Relaxed structures: PdIn on ZnTe(110)

The contact is strained to fit the semiconductor's face, in one or more orientations, and the learned potential PET-MAD chose the terminations. DFT then relaxed each cell, with the semiconductor's middle held.

A periodic cell with two interfaces (In32Pd32Te39Zn37), relaxed in r2SCAN:
140
Lattice="0 6.1147 0 -12.9711 0 0 2.1435 2.8641 41.9793" pbc="T T T"
Te -10.809 1.529 1.081
Te -6.486 1.529 1.081
Te -2.162 1.529 1.081
Zn -8.647 6.115 1.081
Zn -4.324 6.115 1.081
Zn 0 6.115 1.081
Zn -10.809 3.057 3.243
Zn -6.486 3.057 3.243
Zn -2.162 3.057 3.243
Te -8.647 4.586 3.243
Te -4.324 4.586 3.243
Te 0 4.586 3.243
Te -10.809 1.529 5.405
Te -6.486 1.529 5.405
Te -2.162 1.529 5.405
Zn -8.647 6.115 5.405
Zn -4.324 6.115 5.405
Zn 0 6.115 5.405
Zn -6.473 3.063 7.55
Zn -10.809 3.073 7.556
Zn -2.174 3.062 7.551
Te -8.641 4.588 7.563
Te -4.323 4.593 7.575
Te -0.006 4.588 7.564
Te -10.809 1.529 9.708
Te -6.466 1.521 9.689
Te -2.18 1.521 9.69
Zn -8.647 6.138 9.713
Zn 0 6.136 9.715
Zn -4.323 6.061 9.795
Zn -6.348 3.192 11.718
Zn -2.299 3.191 11.722
Te -8.647 4.548 11.844
Te -0.001 4.548 11.846
Zn -10.81 3.013 11.89
Te -4.324 4.761 12.07
Te -6.584 1.596 13.874
Te -2.068 1.595 13.88
Te -10.811 1.468 14.071
Zn -8.641 5.936 14.092
Zn -0.012 5.931 14.099
Pd -7.679 3.704 15.196
Pd -0.984 3.704 15.211
Pd -4.329 6.826 15.193
In -5.96 5.243 16.64
In -2.706 5.243 16.648
In -9.203 2.196 16.842
In -5.97 2.247 16.777
In -2.697 2.245 16.784
In -9.176 5.261 16.772
In 0.516 5.263 16.779
In 0.536 2.197 16.857
Pd -4.338 6.798 18.428
Pd -10.809 3.732 18.54
Pd -4.338 3.723 18.497
Pd -10.812 6.753 18.478
Pd -7.454 6.787 18.496
Pd -1.214 6.787 18.507
Pd -7.401 3.754 18.644
Pd -1.269 3.755 18.646
In -9.147 2.197 20.203
In 0.486 2.198 20.2
In -9.134 5.263 20.186
In 0.473 5.262 20.181
In -5.898 2.186 20.34
In -2.773 2.187 20.34
In -5.874 5.285 20.327
In -2.799 5.284 20.327
Pd -10.819 3.743 21.838
Pd -10.82 6.781 21.833
Pd -7.554 3.738 21.997
Pd -1.112 3.738 21.99
Pd -7.592 6.783 22.004
Pd -1.073 6.783 21.996
Pd -4.334 3.714 22.153
Pd -4.334 6.804 22.165
In -9.272 2.225 23.656
In 0.603 2.224 23.654
In -9.262 5.241 23.665
In 0.593 5.241 23.664
In -6.036 2.201 23.812
In -2.628 2.201 23.808
In -6.013 5.246 23.798
In -2.651 5.245 23.794
Pd -10.821 6.807 25.429
Pd -7.755 6.799 25.387
Pd -4.33 6.779 25.422
Pd -0.913 6.798 25.389
Pd -7.765 3.699 25.531
Pd -4.331 3.673 25.475
Pd -0.902 3.698 25.532
Pd -10.82 3.713 25.601
In -6.008 5.19 27.077
In -2.656 5.189 27.079
In -5.975 2.219 27.247
In -2.69 2.218 27.248
In -9.217 5.316 27.237
In 0.55 5.316 27.239
In -9.162 2.209 27.416
In 0.497 2.207 27.416
Pd -4.333 6.598 28.603
Pd -7.447 6.691 28.821
Pd -1.219 6.689 28.824
Pd -10.82 3.816 28.872
Pd -10.816 6.821 28.942
Zn -6.408 2.702 30.022
Zn -2.269 2.7 30.021
Te -4.337 4.416 30.206
Te -8.476 4.521 30.163
Te -0.196 4.516 30.163
Te -10.825 7.562 31.975
Te -6.51 7.457 32.307
Te -2.168 7.456 32.307
Zn -4.339 5.944 32.358
Zn -8.764 6.024 32.369
Zn 0.085 6.022 32.366
Zn -10.827 2.789 34.314
Zn -6.516 2.897 34.436
Zn -2.165 2.896 34.436
Te -8.696 4.383 34.425
Te 0.014 4.384 34.424
Te -4.34 4.384 34.462
Zn -8.666 5.921 36.575
Zn -4.342 5.921 36.575
Zn -0.018 5.921 36.575
Te -10.828 7.45 36.575
Te -6.504 7.45 36.575
Te -2.18 7.45 36.575
Zn -10.828 2.864 38.737
Zn -6.504 2.864 38.737
Zn -2.18 2.864 38.737
Te -8.666 4.393 38.737
Te -4.342 4.393 38.737
Te -0.018 4.393 38.737
Zn -8.666 5.921 40.898
Zn -4.342 5.921 40.898
Zn -0.018 5.921 40.898
Te -10.828 7.45 40.898
Te -6.504 7.45 40.898
Te -2.18 7.45 40.898
